Relaxed structures from a DFT study of Ru substituting for Al at the asymmetric 52.2° grain boundary (3 -4 0)/(2 -11 10) (Σ75) in CsCl-type RuAl

They can include metastable forms and reference structures, such as a clean host or a free molecule. Learned potentials proposed many of the starting structures, and made any amorphous part.

A form of the boundary (Al139Ru171), relaxed in r2SCAN:
310
Lattice="8.9491 0 0.0029 -2.983 14.9152 0.0098 1.3185 -1.9622 31.476" pbc="T T T"
Al 0.006 5.363 0.269
Al 2.983 5.361 0.257
Al 5.965 5.363 0.261
Ru 1.493 3.278 0.61
Ru 4.474 3.274 0.612
Ru 7.457 3.279 0.615
Al 0 1.193 0.912
Al 2.977 1.189 0.904
Al 5.963 1.188 0.906
Ru -1.499 14.018 1.191
Ru 1.482 14.013 1.189
Ru 4.473 14.019 1.197
Al -0.009 11.927 1.469
Al 2.982 11.93 1.477
Al 5.964 11.929 1.466
Ru -1.495 9.844 1.818
Ru 4.481 9.847 1.829
Ru 1.499 9.851 1.822
Al 0.012 7.756 2.077
Al 3 7.759 2.08
Al 5.966 7.755 2.086
Ru 7.46 5.65 2.347
Ru 1.51 5.651 2.348
Ru 4.477 5.658 2.342
Al -0.001 3.58 2.716
Al 2.988 3.578 2.717
Al 5.954 3.582 2.717
Ru 1.49 1.505 3.013
Ru 4.459 1.495 3.011
Ru 7.435 1.514 3.002
Al -0.021 14.32 3.279
Al 2.953 14.32 3.26
Al 5.96 14.33 3.281
Ru -1.509 12.205 3.565
Ru 1.469 12.206 3.561
Ru 4.481 12.211 3.563
Al 0.004 10.151 3.931
Al 5.971 10.15 3.965
Al 3.007 10.154 3.958
Ru -1.475 8.073 4.157
Ru 1.539 8.084 4.158
Ru 4.49 8.076 4.197
Al 0.045 5.977 4.342
Al 3 5.949 4.381
Al 5.969 5.956 4.359
Ru 4.471 3.896 4.838
Ru 1.439 3.869 4.872
Ru 7.498 3.911 4.882
Al -0.032 1.779 5.074
Al 2.978 1.828 5.126
Al 5.916 1.834 5.105
Ru 7.392 -0.271 5.333
Ru 1.475 -0.275 5.393
Ru 4.426 -0.281 5.398
Al -0.07 12.52 5.549
Al 2.961 12.513 5.486
Al 5.967 12.535 5.576
Al 0.085 8.37 6.13
Al 6 8.377 6.209
Ru -1.453 10.472 6.24
Ru 1.527 10.455 6.225
Al 3.021 8.353 6.269
Ru 4.512 10.424 6.317
Ru 7.545 6.297 6.414
Ru 1.522 6.241 6.462
Ru 4.571 6.248 6.484
Al 2.934 4.136 6.889
Al 5.987 4.201 6.939
Ru -0.012 4.222 7.093
Al 8.811 -0.007 7.306
Ru 1.342 2.101 7.29
Ru 7.427 2.164 7.271
Al 5.882 0.088 7.375
Al 2.957 0.158 7.43
Ru 4.435 2.226 7.452
Ru 1.446 12.778 7.545
Ru 4.315 12.775 7.531
Ru -1.494 12.809 7.735
Ru -1.351 8.521 8.19
Al 3.098 6.318 8.379
Ru 4.603 8.44 8.396
Ru 1.466 8.543 8.352
Ru 6.254 6.318 8.522
Ru 0.019 6.389 8.496
Ru 0.179 10.826 8.52
Ru 2.899 10.807 8.511
Ru 6.124 10.589 8.561
Ru 0.995 0.119 9.493
Ru 7.229 0.622 9.457
Ru -0.188 2.787 9.468
Ru 6.196 3.069 9.467
Al 5.543 12.961 9.495
Ru 2.736 13.425 9.546
Ru 0.079 13.585 9.494
Al 2.381 2.2 9.578
Ru 4.633 0.974 9.74
Ru 3.858 4.175 9.747
Al 1.315 4.805 10.124
Ru 7.673 5.15 10.241
Ru 2.483 7.056 10.494
Ru 6.442 8.362 10.491
Al 4.943 6.304 10.554
Al 0.012 7.729 10.617
Ru 1.588 9.783 10.711
Al 4.023 9.087 10.79
Al -0.898 10.356 10.908
Ru 5.642 11.077 11.085
Al 3.241 11.732 11.269
Ru 0.766 12.341 11.35
Al -1.744 13.174 11.526
Ru 2.763 0.331 11.592
Ru 4.727 13.909 11.551
Al 0.217 1.074 11.736
Ru 6.656 1.723 11.686
Al 5.214 -0.427 11.761
Al 4.194 2.438 11.875
Ru 1.736 3.098 11.9
Ru 5.687 4.447 12.096
Al 8.192 3.729 12.213
Al 3.143 5.202 12.309
Ru 0.621 5.885 12.365
Al 7.074 6.603 12.503
Ru 4.578 7.318 12.692
Al 2.085 8.029 12.798
Ru -0.398 8.683 12.833
Al 6.106 9.364 12.97
Ru 3.642 10.061 13.087
Ru -1.301 11.434 13.238
Al 1.172 10.674 13.259
Al 5.163 12.137 13.425
Ru 2.665 12.815 13.513
Al 0.179 13.552 13.584
Ru 0.679 -0.637 13.68
Al 7.128 0.035 13.793
Ru 4.655 0.755 13.843
Al 2.18 1.449 13.913
Ru 8.634 2.097 14.002
Al 6.149 2.826 14.098
Ru 3.665 3.528 14.17
Al 1.169 4.207 14.275
Ru 7.612 4.918 14.409
Al 5.133 5.593 14.486
Ru 2.634 6.294 14.629
Al 0.152 6.978 14.713
Ru 6.616 7.667 14.855
Al 4.127 8.381 15.002
Ru 1.637 9.043 15.098
Al -0.843 9.751 15.18
Ru 5.64 10.44 15.288
Al 3.156 11.12 15.386
Ru 0.655 11.839 15.462
Al -1.819 12.533 15.518
Al 5.139 -0.97 15.738
Ru 4.64 13.238 15.665
Ru 2.654 -0.262 15.812
Al 9.114 0.443 15.959
Ru 6.64 1.137 16.015
Al 4.139 1.855 16.091
Ru 1.655 2.535 16.189
Al 8.137 3.225 16.297
Ru 5.658 3.933 16.379
Al 3.168 4.595 16.475
Ru 0.678 5.309 16.622
Al 7.143 5.998 16.764
Ru 4.661 6.681 16.848
Al 2.162 7.383 16.99
Ru -0.317 8.057 17.068
Al 6.126 8.769 17.202
Ru 3.63 9.448 17.307
Al 1.146 10.149 17.379
Ru -1.339 10.879 17.475
Al 5.115 11.527 17.564
Ru 2.64 12.22 17.634
Al 0.167 12.941 17.684
Ru 6.616 13.613 17.797
Al 7.116 -0.577 17.893
Ru 4.63 0.16 17.964
Al 2.132 0.839 18.052
Ru 8.596 1.541 18.239
Al 6.123 2.302 18.218
Ru 3.653 2.915 18.389
Al 1.189 3.612 18.507
Ru 7.692 4.292 18.644
Al 5.21 4.946 18.679
Ru 2.717 5.658 18.785
Al 0.221 6.373 18.974
Ru 6.674 7.091 19.112
Al 4.152 7.774 19.168
Al -0.897 9.246 19.264
Ru 1.608 8.529 19.381
Ru 5.559 9.877 19.577
Al 3.101 10.537 19.602
Al 7.078 11.901 19.741
Al 2.08 13.402 19.715
Ru 0.639 11.252 19.791
Ru 2.568 -0.933 19.926
Ru 4.532 12.645 19.885
Al 9.039 -0.198 19.951
Ru 6.529 0.635 20.127
Al 4.054 1.244 20.207
Ru 1.652 1.898 20.392
Al 8.192 2.62 20.569
Al 3.271 3.889 20.687
Ru 5.707 3.193 20.766
Al 7.283 5.247 20.86
Al 2.352 6.672 20.923
Ru 0.853 4.614 20.986
Ru 4.812 5.92 20.983
Ru -0.378 7.826 21.236
Al 5.98 8.171 21.353
Ru 3.437 8.801 21.73
Ru 2.662 12.001 21.737
Ru 4.559 -0.45 21.931
Al 4.914 10.775 21.899
Ru 7.215 -0.61 21.983
Al 1.752 0.015 21.982
Ru 1.099 9.906 22.01
Ru 7.483 10.189 22.009
Ru 0.066 12.353 22.02
Ru 6.3 12.857 21.984
Ru 1.171 2.387 22.916
Ru 7.116 2.15 22.957
Ru 4.396 2.169 22.966
Ru 7.275 6.587 22.981
Ru 1.041 6.657 22.955
Ru 5.829 4.432 23.124
Ru 2.692 4.536 23.081
Al 4.197 6.657 23.098
Ru 8.646 4.455 23.287
Ru 8.788 0.167 23.742
Ru 2.98 0.2 23.946
Ru 5.849 0.198 23.932
Ru 2.859 10.75 24.025
Al 4.338 12.818 24.047
Al 1.413 12.888 24.102
Ru -0.132 10.812 24.206
Ru 5.953 10.875 24.187
Al -1.516 12.983 24.171
Ru 7.306 8.754 24.384
Al 1.307 8.774 24.538
Al 4.361 8.84 24.588
Ru 2.724 6.728 24.993
Ru 5.773 6.735 25.015
Ru -0.25 6.679 25.062
Ru 8.748 2.504 25.237
Ru 2.782 2.552 25.159
Al 4.273 4.623 25.208
Ru 5.768 2.52 25.252
Al 1.295 4.599 25.268
Al 7.21 4.606 25.347
Al 1.328 0.441 25.901
Al 7.365 0.456 25.928
Al 4.333 0.462 25.991
Ru -0.097 13.247 26.144
Ru 2.869 13.257 26.079
Ru 5.82 13.251 26.084
Al 1.378 11.141 26.372
Al 4.317 11.148 26.351
Al 7.327 11.197 26.403
Ru -0.203 9.065 26.595
Ru 2.824 9.08 26.638
Ru 5.855 9.107 26.605
Al 1.326 7.02 27.118
Al 4.295 7.027 27.096
Al 7.25 6.999 27.135
Ru 2.805 4.9 27.28
Ru 5.756 4.892 27.319
Ru 8.77 4.903 27.32
Al 1.324 2.826 27.512
Al 4.288 2.821 27.519
Al 7.291 2.825 27.545
Ru 2.814 0.765 27.914
Ru 5.826 0.769 27.916
Ru 8.804 0.771 27.912
Al 1.335 -1.354 28.196
Al 4.342 -1.344 28.217
Al 7.316 -1.344 28.198
Ru -0.14 11.462 28.475
Ru 2.836 11.48 28.466
Ru 5.805 11.47 28.463
Al 1.341 9.394 28.76
Al 4.307 9.398 28.76
Al 7.295 9.396 28.761
Ru -0.165 7.326 29.13
Ru 2.818 7.318 29.135
Ru 5.785 7.325 29.129
Al 1.329 5.22 29.391
Al 4.294 5.217 29.397
Al 7.283 5.22 29.4
Ru 2.814 3.128 29.648
Ru 5.796 3.125 29.655
Ru 8.79 3.132 29.658
Al 1.331 1.047 30.011
Al 4.313 1.045 30
Al 7.304 1.049 30.008
Ru 2.822 -1.043 30.28
Ru 5.813 -1.037 30.288
Ru 8.794 -1.042 30.286
Al 1.332 11.788 30.571
Al 4.318 11.787 30.573
Al 7.295 11.783 30.565
Ru -0.163 9.697 30.862
Ru 2.821 9.702 30.865
Ru 5.802 9.698 30.867
Al 1.33 7.613 31.216
Al 4.312 7.615 31.22
Al 7.289 7.613 31.208
Ru -0.173 5.495 31.476
Ru 2.81 5.495 31.478
Ru 5.803 5.518 31.475

A form of the boundary (Al139Ru171), relaxed in r2SCAN:
310
Lattice="8.9491 0 0.0036 -2.983 14.9152 -0.0025 1.3289 -1.9705 31.4796" pbc="T T T"
Ru -1.492 7.458 0
Ru 1.505 7.458 0
Ru 4.473 7.454 -0.001
Al 2.98 5.359 0.246
Al 0.006 5.363 0.258
Al 5.967 5.36 0.251
Ru 1.493 3.276 0.609
Ru 4.474 3.277 0.613
Ru 7.457 3.278 0.611
Al -0.001 1.189 0.902
Al 2.979 1.19 0.902
Al 5.962 1.189 0.906
Ru -1.494 14.016 1.194
Ru 1.482 14.015 1.191
Ru 4.471 14.016 1.201
Al -0.003 11.927 1.475
Al 2.978 11.933 1.48
Al 5.965 11.931 1.469
Ru -1.496 9.847 1.824
Ru 1.499 9.854 1.827
Ru 4.48 9.852 1.837
Al 0.012 7.763 2.078
Al 3.003 7.763 2.084
Al 5.962 7.76 2.087
Ru 1.509 5.66 2.328
Ru 4.477 5.654 2.328
Ru 7.46 5.66 2.331
Al -0.002 3.582 2.715
Al 2.975 3.578 2.723
Al 5.967 3.582 2.723
Ru 1.484 1.493 3.003
Ru 4.459 1.498 3.014
Ru 7.44 1.503 2.999
Al -0.013 14.314 3.282
Al 2.946 14.315 3.265
Al 5.961 14.32 3.282
Ru -1.508 12.2 3.57
Ru 1.473 12.202 3.575
Ru 4.48 12.204 3.565
Al 0.004 10.152 3.942
Al 3.002 10.152 3.965
Al 5.971 10.151 3.975
Ru -1.476 8.082 4.16
Ru 1.534 8.086 4.158
Ru 4.49 8.083 4.204
Al 0.04 5.98 4.321
Al 5.953 5.969 4.346
Al 3.016 5.962 4.366
Ru 1.472 3.895 4.838
Ru 4.471 3.89 4.83
Ru 7.463 3.93 4.852
Al -0.031 1.802 5.076
Al 2.972 1.821 5.124
Al 5.92 1.826 5.112
Ru 7.395 -0.28 5.325
Ru 1.476 -0.29 5.374
Ru 4.428 -0.298 5.412
Al 2.98 12.504 5.505
Al -0.073 12.507 5.564
Al 5.963 12.528 5.594
Al 0.081 8.365 6.141
Al 6.006 8.355 6.219
Ru 1.535 10.447 6.234
Al 3.01 8.319 6.276
Ru 4.509 10.407 6.329
Ru -1.471 10.465 6.254
Ru 1.502 6.228 6.429
Ru 7.531 6.282 6.4
Ru 4.571 6.229 6.49
Al 2.951 4.121 6.875
Al 5.971 4.181 6.932
Al -0.019 4.162 7.016
Ru 1.36 2.085 7.242
Al 8.821 -0.003 7.287
Ru 7.416 2.14 7.273
Al 5.899 0.091 7.384
Al 2.933 0.167 7.439
Ru 4.441 2.211 7.439
Ru 1.46 12.782 7.553
Ru 4.326 12.776 7.571
Ru -1.474 12.821 7.747
Ru -1.343 8.527 8.211
Al 3.034 6.307 8.356
Ru 4.605 8.402 8.404
Ru 1.458 8.551 8.373
Ru 6.289 6.306 8.522
Ru 0.021 6.366 8.507
Ru 0.192 10.838 8.535
Ru 2.911 10.8 8.516
Ru 6.068 10.583 8.557
Ru 1.012 0.214 9.448
Ru 6.2 3.037 9.433
Ru 7.261 0.585 9.467
Al 2.394 2.262 9.503
Ru -0.216 2.794 9.534
Al 5.617 12.991 9.521
Ru 0.107 13.629 9.526
Ru 2.726 13.412 9.572
Ru 3.88 4.196 9.733
Ru 4.636 0.982 9.762
Al 1.306 4.803 10.148
Ru 7.623 5.133 10.245
Al 4.933 6.32 10.544
Ru 2.475 7.049 10.488
Ru 6.424 8.38 10.491
Al -0.002 7.71 10.619
Ru 1.573 9.778 10.721
Al 4 9.066 10.785
Al -0.905 10.359 10.901
Ru 5.647 11.06 11.111
Al 3.272 11.709 11.272
Ru 0.822 12.3 11.373
Ru -1.637 13.091 11.354
Ru 2.739 0.304 11.573
Ru 4.719 13.882 11.589
Al 0.196 1.072 11.69
Ru 6.657 1.713 11.681
Al 5.208 -0.432 11.773
Al 4.217 2.461 11.868
Ru 1.757 3.069 11.887
Ru 5.711 4.462 12.109
Al 8.214 3.715 12.219
Al 3.152 5.187 12.306
Ru 0.624 5.878 12.372
Al 7.081 6.614 12.508
Ru 4.582 7.306 12.695
Al 2.086 8.014 12.797
Ru -0.397 8.691 12.839
Al 6.106 9.344 12.984
Ru 3.651 10.043 13.09
Al 1.179 10.661 13.283
Ru -1.309 11.421 13.264
Al 5.164 12.113 13.443
Ru 2.683 12.801 13.515
Ru 0.721 -0.686 13.574
Al 0.208 13.519 13.582
Al 7.14 0.018 13.806
Ru 4.652 0.744 13.833
Al 2.184 1.434 13.919
Ru 8.65 2.058 13.988
Al 6.157 2.811 14.096
Ru 3.665 3.511 14.167
Al 1.17 4.187 14.267
Ru 7.614 4.906 14.398
Al 5.133 5.578 14.491
Ru 2.634 6.277 14.625
Al 0.153 6.969 14.716
Ru 6.619 7.649 14.864
Al 4.134 8.362 15.009
Ru 1.649 9.024 15.1
Al -0.832 9.715 15.217
Ru 5.653 10.423 15.294
Al 3.163 11.112 15.394
Ru 0.654 11.817 15.466
Al -1.816 12.528 15.525
Al 5.145 -0.987 15.739
Ru 4.675 13.233 15.676
Ru 2.633 -0.291 15.803
Al 9.123 0.414 15.954
Ru 6.653 1.125 16.013
Al 4.145 1.83 16.085
Ru 1.655 2.519 16.185
Al 8.14 3.227 16.262
Ru 5.658 3.918 16.378
Al 3.174 4.58 16.47
Ru 0.689 5.293 16.615
Al 7.155 5.973 16.763
Ru 4.673 6.665 16.854
Al 2.175 7.364 16.988
Ru -0.306 8.036 17.08
Al 6.138 8.755 17.212
Ru 3.642 9.431 17.312
Al 1.15 10.131 17.383
Ru -1.343 10.884 17.491
Al 5.124 11.508 17.559
Ru 2.656 12.198 17.646
Al 0.168 12.924 17.673
Al 7.1 -0.577 17.897
Ru 6.586 13.628 17.905
Ru 4.625 0.141 17.964
Al 2.144 0.829 18.036
Ru 8.617 1.521 18.215
Al 6.128 2.281 18.196
Ru 3.657 2.899 18.389
Al 1.201 3.598 18.495
Ru 7.704 4.251 18.64
Al 5.222 4.928 18.682
Ru 2.725 5.636 18.784
Al 0.226 6.328 18.971
Ru 6.684 7.064 19.107
Al 4.155 7.755 19.173
Al -0.906 9.227 19.26
Ru 1.597 8.48 19.369
Ru 5.55 9.873 19.592
Al 3.09 10.481 19.611
Al 2.1 13.374 19.706
Ru 0.65 11.229 19.797
Al 7.112 11.87 19.789
Ru 2.588 -0.94 19.89
Ru 4.569 12.638 19.906
Ru 8.944 -0.149 20.125
Ru 6.486 0.642 20.106
Al 4.035 1.233 20.207
Ru 1.661 1.882 20.368
Al 8.212 2.583 20.578
Al 3.308 3.876 20.694
Ru 5.734 3.164 20.758
Al 7.31 5.232 20.86
Al 2.375 6.622 20.935
Ru 0.884 4.562 20.988
Ru 4.833 5.893 20.991
Ru -0.315 7.809 21.234
Al 6.002 8.139 21.331
Ru 3.428 8.746 21.746
Ru 2.671 11.96 21.717
Ru 4.582 -0.47 21.907
Ru 7.524 10.148 21.945
Ru 7.201 -0.687 21.953
Al 1.691 -0.049 21.958
Ru 1.107 9.905 22.046
Al 4.914 10.68 21.976
Ru 0.047 12.357 22.012
Ru 6.296 12.728 22.031
Ru 7.116 2.104 22.944
Ru 1.24 2.359 22.922
Ru 4.396 2.142 22.963
Ru 1.019 6.636 22.957
Ru 7.287 6.576 22.972
Ru 5.849 4.391 23.106
Ru 2.703 4.54 23.075
Al 4.273 6.635 23.123
Ru 8.651 4.415 23.268
Ru 8.781 0.121 23.732
Ru 2.982 0.166 23.908
Ru 5.848 0.16 23.926
Ru 2.866 10.731 24.04
Al 4.374 12.775 24.04
Al 1.409 12.851 24.095
Ru -0.109 10.802 24.206
Ru 5.947 10.857 24.237
Al -1.513 12.945 24.192
Al 1.337 8.761 24.547
Al 7.327 8.78 24.463
Al 4.357 8.821 24.604
Ru 2.736 6.713 24.989
Ru 5.806 6.714 25.05
Ru 2.799 2.535 25.15
Ru -0.223 6.66 25.079
Ru 5.773 2.495 25.245
Ru 8.778 2.477 25.225
Al 4.298 4.623 25.203
Al 1.302 4.587 25.26
Al 7.227 4.577 25.338
Al 1.345 0.414 25.885
Al 7.381 0.435 25.915
Al 4.328 0.438 25.974
Ru 2.88 13.24 26.067
Ru 5.831 13.232 26.105
Ru -0.088 13.222 26.154
Al 1.388 11.116 26.366
Al 4.336 11.121 26.355
Al 7.339 11.14 26.403
Ru -0.156 9.012 26.627
Ru 5.836 9.047 26.641
Ru 2.836 9.052 26.649
Al 1.354 6.973 27.133
Al 4.291 6.98 27.113
Al 7.268 6.962 27.157
Ru 2.817 4.859 27.275
Ru 5.774 4.856 27.321
Ru 8.784 4.86 27.319
Al 1.336 2.791 27.504
Al 4.306 2.79 27.514
Al 7.304 2.79 27.537
Ru 2.827 0.738 27.914
Ru 5.835 0.74 27.904
Ru 8.816 0.742 27.909
Al 1.346 -1.378 28.197
Al 4.362 -1.373 28.213
Al 7.32 -1.372 28.197
Ru -0.132 11.439 28.48
Ru 2.849 11.444 28.465
Ru 5.824 11.449 28.476
Al 1.34 9.36 28.755
Al 4.332 9.364 28.756
Al 7.309 9.36 28.764
Ru -0.153 7.282 29.148
Ru 2.83 7.288 29.151
Ru 5.799 7.282 29.151
Al 1.346 5.182 29.392
Al 4.305 5.179 29.395
Al 7.296 5.179 29.4
Ru 2.827 3.09 29.642
Ru 5.809 3.088 29.652
Ru 8.803 3.095 29.655
Al 1.343 1.011 30.01
Al 4.33 1.009 29.999
Al 7.311 1.015 30.004
Ru 2.837 -1.074 30.278
Ru 5.826 -1.073 30.288
Ru 8.802 -1.074 30.285
Al 1.346 11.753 30.573
Al 4.328 11.752 30.577
Al 7.309 11.753 30.577
Ru -0.149 9.664 30.868
Ru 2.834 9.665 30.866
Ru 5.815 9.666 30.87
Al 1.341 7.582 31.228
Al 4.327 7.583 31.233
Al 7.302 7.579 31.221

A form of the boundary (Al139Ru171), relaxed in r2SCAN:
310
Lattice="8.9491 0 0.0025 -2.983 14.9152 0.0015 1.3625 -1.8874 31.4944" pbc="T T T"
Ru -1.492 7.458 0
Ru 1.492 7.46 0.002
Al 0.005 5.362 0.262
Al 2.98 5.361 0.251
Al 5.967 5.361 0.256
Ru 1.493 3.277 0.615
Ru 4.473 3.278 0.617
Ru 7.455 3.278 0.616
Al 0.001 1.19 0.903
Al 2.98 1.19 0.902
Al 5.958 1.189 0.902
Ru -1.496 14.016 1.193
Ru 1.482 14.015 1.193
Ru 4.471 14.017 1.198
Al -0.003 11.926 1.468
Al 2.98 11.932 1.474
Al 5.965 11.929 1.464
Ru -1.494 9.846 1.822
Ru 1.501 9.852 1.823
Ru 4.481 9.85 1.832
Al 0.013 7.76 2.079
Al 3.004 7.76 2.082
Al 5.963 7.759 2.087
Ru 1.509 5.657 2.335
Ru 4.476 5.653 2.335
Ru 7.462 5.661 2.336
Al -0.003 3.583 2.72
Al 2.978 3.579 2.731
Al 5.962 3.584 2.732
Ru 1.483 1.497 3.006
Ru 4.459 1.498 3.014
Ru 7.438 1.506 2.992
Al -0.021 14.319 3.284
Al 2.953 14.319 3.264
Al 5.961 14.325 3.283
Ru -1.507 12.205 3.564
Ru 1.471 12.207 3.562
Ru 4.482 12.205 3.559
Al 0.006 10.154 3.935
Al 5.974 10.15 3.969
Al 3.006 10.154 3.96
Ru -1.472 8.079 4.158
Ru 1.538 8.087 4.157
Ru 4.491 8.081 4.202
Al 0.049 5.976 4.332
Al 5.952 5.97 4.347
Al 3.012 5.957 4.375
Ru 1.467 3.873 4.847
Ru 4.468 3.888 4.852
Ru 7.462 3.936 4.855
Al -0.047 1.801 5.07
Al 2.965 1.823 5.126
Al 5.932 1.833 5.104
Ru 7.399 -0.279 5.331
Ru 1.468 -0.27 5.394
Ru 4.427 -0.281 5.401
Al 2.968 12.51 5.482
Al -0.069 12.518 5.551
Al 5.971 12.527 5.577
Al 0.087 8.362 6.137
Al 6.008 8.359 6.212
Ru 1.536 10.447 6.224
Ru -1.454 10.466 6.246
Al 3.02 8.325 6.275
Ru 4.516 10.411 6.319
Ru 1.509 6.235 6.442
Ru 7.529 6.282 6.407
Ru 4.583 6.23 6.494
Al 2.925 4.142 6.891
Al -0.01 4.16 7
Al 5.982 4.174 6.951
Al 8.814 -0.022 7.311
Ru 7.425 2.131 7.282
Al 2.964 0.139 7.428
Al 5.893 0.097 7.37
Ru 1.363 2.068 7.353
Ru 4.403 2.238 7.468
Ru 1.463 12.772 7.541
Ru 4.316 12.769 7.531
Ru -1.485 12.808 7.742
Ru -1.344 8.521 8.202
Al 3.056 6.351 8.354
Ru 4.631 8.423 8.407
Ru 1.467 8.557 8.371
Ru 6.299 6.289 8.541
Ru 0.014 6.377 8.5
Ru 0.186 10.831 8.516
Ru 2.904 10.791 8.505
Ru 6.12 10.586 8.572
Ru 1.04 0.14 9.493
Ru 7.244 0.614 9.458
Ru -0.136 2.751 9.526
Ru 6.198 3.056 9.486
Al 5.551 12.975 9.495
Ru 0.103 13.572 9.5
Ru 2.549 2.245 9.551
Ru 2.757 13.402 9.551
Ru 4.662 0.893 9.733
Ru 3.924 4.278 9.706
Al 1.365 4.814 10.111
Ru 7.733 5.095 10.22
Al 4.951 6.41 10.55
Ru 2.502 7.087 10.495
Ru 6.459 8.416 10.493
Al 0.022 7.74 10.611
Ru 1.6 9.8 10.718
Al 4.04 9.126 10.79
Al -0.876 10.386 10.922
Ru 5.666 11.108 11.102
Al 3.259 11.746 11.296
Ru 0.777 12.359 11.374
Al -1.725 13.211 11.528
Ru 2.76 0.408 11.572
Ru 4.746 13.926 11.557
Al 0.232 1.104 11.734
Ru 6.675 1.729 11.694
Al 5.228 -0.429 11.781
Al 4.242 2.459 11.873
Ru 1.774 3.133 11.914
Ru 5.697 4.485 12.064
Al 8.206 3.759 12.246
Al 3.173 5.261 12.329
Ru 0.652 5.897 12.362
Al 7.102 6.62 12.496
Ru 4.61 7.359 12.705
Al 2.108 8.052 12.806
Ru -0.373 8.701 12.833
Al 6.138 9.4 12.985
Ru 3.666 10.085 13.102
Ru -1.276 11.467 13.248
Al 1.193 10.693 13.277
Al 5.186 12.166 13.438
Ru 2.687 12.835 13.531
Al 0.203 13.575 13.601
Ru 0.707 -0.606 13.679
Al 7.154 0.055 13.801
Ru 4.676 0.781 13.839
Al 2.2 1.473 13.922
Ru 8.659 2.128 14.011
Al 6.165 2.859 14.098
Ru 3.671 3.557 14.152
Al 1.176 4.256 14.314
Ru 7.623 4.949 14.416
Al 5.148 5.619 14.488
Ru 2.657 6.331 14.642
Al 0.175 7.001 14.717
Ru 6.641 7.69 14.852
Al 4.153 8.412 15.022
Ru 1.663 9.068 15.113
Al -0.819 9.774 15.186
Ru 5.663 10.473 15.299
Al 3.177 11.143 15.406
Ru 0.676 11.863 15.482
Al -1.797 12.568 15.53
Al 5.16 -0.941 15.747
Ru 4.661 13.265 15.674
Ru 2.676 -0.232 15.821
Al 9.135 0.465 15.965
Ru 6.662 1.17 16.012
Al 4.161 1.89 16.088
Ru 1.675 2.56 16.195
Al 8.157 3.259 16.308
Ru 5.674 3.965 16.381
Al 3.184 4.621 16.472
Ru 0.696 5.343 16.642
Al 7.163 6.032 16.777
Ru 4.681 6.702 16.852
Al 2.189 7.414 17.007
Ru -0.285 8.084 17.078
Al 6.162 8.777 17.18
Ru 3.667 9.476 17.342
Al 1.172 10.174 17.397
Ru -1.321 10.905 17.483
Al 5.137 11.559 17.573
Ru 2.662 12.251 17.655
Al 0.183 12.977 17.694
Ru 6.631 13.639 17.816
Al 7.134 -0.542 17.894
Ru 4.651 0.198 17.963
Al 2.152 0.866 18.056
Ru 8.613 1.566 18.246
Al 6.144 2.34 18.218
Ru 3.671 2.948 18.392
Al 1.2 3.633 18.509
Ru 7.711 4.331 18.661
Al 5.23 4.981 18.688
Ru 2.727 5.673 18.79
Al 0.235 6.413 18.998
Ru 6.685 7.136 19.132
Al 4.164 7.771 19.165
Al -0.868 9.274 19.248
Ru 1.641 8.548 19.43
Ru 5.563 9.9 19.581
Al 3.095 10.574 19.622
Al 2.11 13.462 19.713
Ru 0.662 11.304 19.801
Al 7.105 11.928 19.761
Ru 2.592 -0.894 19.938
Ru 4.577 12.624 19.922
Al 9.063 -0.178 19.966
Ru 6.56 0.674 20.121
Al 4.079 1.287 20.199
Ru 1.672 1.925 20.393
Al 8.214 2.647 20.573
Al 3.298 3.906 20.704
Ru 5.737 3.233 20.776
Al 7.315 5.293 20.883
Al 2.387 6.623 20.944
Ru 0.878 4.617 21.001
Ru 4.836 5.945 20.999
Ru -0.395 7.938 21.274
Al 5.973 8.219 21.383
Ru 3.413 8.755 21.788
Ru 2.676 12.14 21.762
Ru 4.581 -0.37 21.944
Ru 4.788 10.787 21.943
Ru 7.235 -0.539 21.994
Al 1.787 0.058 21.999
Ru 1.14 9.977 22.008
Ru 7.474 10.282 21.969
Ru 0.093 12.419 22.037
Ru 6.297 12.893 22.001
Ru 1.217 2.447 22.922
Ru 4.434 2.241 22.989
Ru 7.152 2.201 22.978
Ru 1.038 6.743 22.954
Ru 7.324 6.656 22.995
Ru 5.87 4.476 23.123
Ru 2.707 4.61 23.087
Al 4.281 6.682 23.14
Ru 8.682 4.512 23.292
Ru 8.823 0.225 23.752
Ru 3.022 0.264 23.964
Ru 5.874 0.261 23.953
Ru 2.934 10.795 24.026
Ru 5.975 10.965 24.141
Al 1.445 12.935 24.124
Al 4.374 12.893 24.067
Ru -0.087 10.902 24.212
Al -1.477 13.055 24.184
Al 1.356 8.859 24.543
Al 7.348 8.873 24.494
Al 4.412 8.891 24.603
Ru 2.754 6.803 25
Ru -0.192 6.751 25.087
Ru 5.828 6.797 25.052
Ru 2.822 2.621 25.175
Ru 8.791 2.567 25.248
Al 4.318 4.707 25.219
Ru 5.801 2.585 25.271
Al 1.329 4.674 25.282
Al 7.25 4.671 25.357
Al 1.366 0.506 25.918
Al 7.407 0.515 25.944
Al 4.369 0.523 26.012
Ru 2.911 13.314 26.094
Ru 5.87 13.303 26.101
Ru -0.062 13.311 26.163
Al 1.406 11.2 26.391
Al 4.372 11.21 26.369
Al 7.384 11.232 26.424
Ru -0.124 9.097 26.64
Ru 2.87 9.145 26.642
Ru 5.871 9.16 26.647
Al 1.385 7.062 27.147
Al 4.325 7.076 27.119
Al 7.288 7.057 27.162
Ru 5.799 4.946 27.337
Ru 2.846 4.952 27.293
Ru 8.809 4.953 27.337
Al 1.364 2.883 27.526
Al 4.331 2.879 27.534
Al 7.331 2.879 27.559
Ru 2.855 0.827 27.935
Ru 5.866 0.826 27.932
Ru 8.844 0.828 27.93
Al 1.377 -1.292 28.211
Al 4.385 -1.286 28.23
Al 7.358 -1.287 28.21
Ru -0.101 11.527 28.502
Ru 2.879 11.535 28.48
Ru 5.854 11.536 28.488
Al 1.375 9.449 28.762
Al 7.34 9.449 28.775
Al 4.359 9.454 28.763
Ru -0.125 7.372 29.158
Ru 2.861 7.379 29.16
Ru 5.828 7.376 29.159
Al 1.374 5.274 29.408
Al 4.333 5.273 29.412
Al 7.324 5.272 29.415
Ru 2.857 3.183 29.662
Ru 5.837 3.181 29.671
Ru 8.831 3.186 29.673
Al 1.373 1.104 30.031
Al 4.358 1.101 30.02
Al 7.341 1.107 30.026
Ru 2.867 -0.985 30.296
Ru 5.856 -0.983 30.302
Ru 8.833 -0.984 30.301
Al 1.38 11.844 30.592
Al 4.358 11.843 30.592
Al 7.337 11.843 30.592
Ru -0.117 9.755 30.878
Ru 2.865 9.755 30.877
Ru 5.844 9.756 30.879
Al 1.371 7.672 31.238
Al 4.358 7.672 31.244
Al 7.333 7.671 31.233
Ru 5.846 5.572 31.492
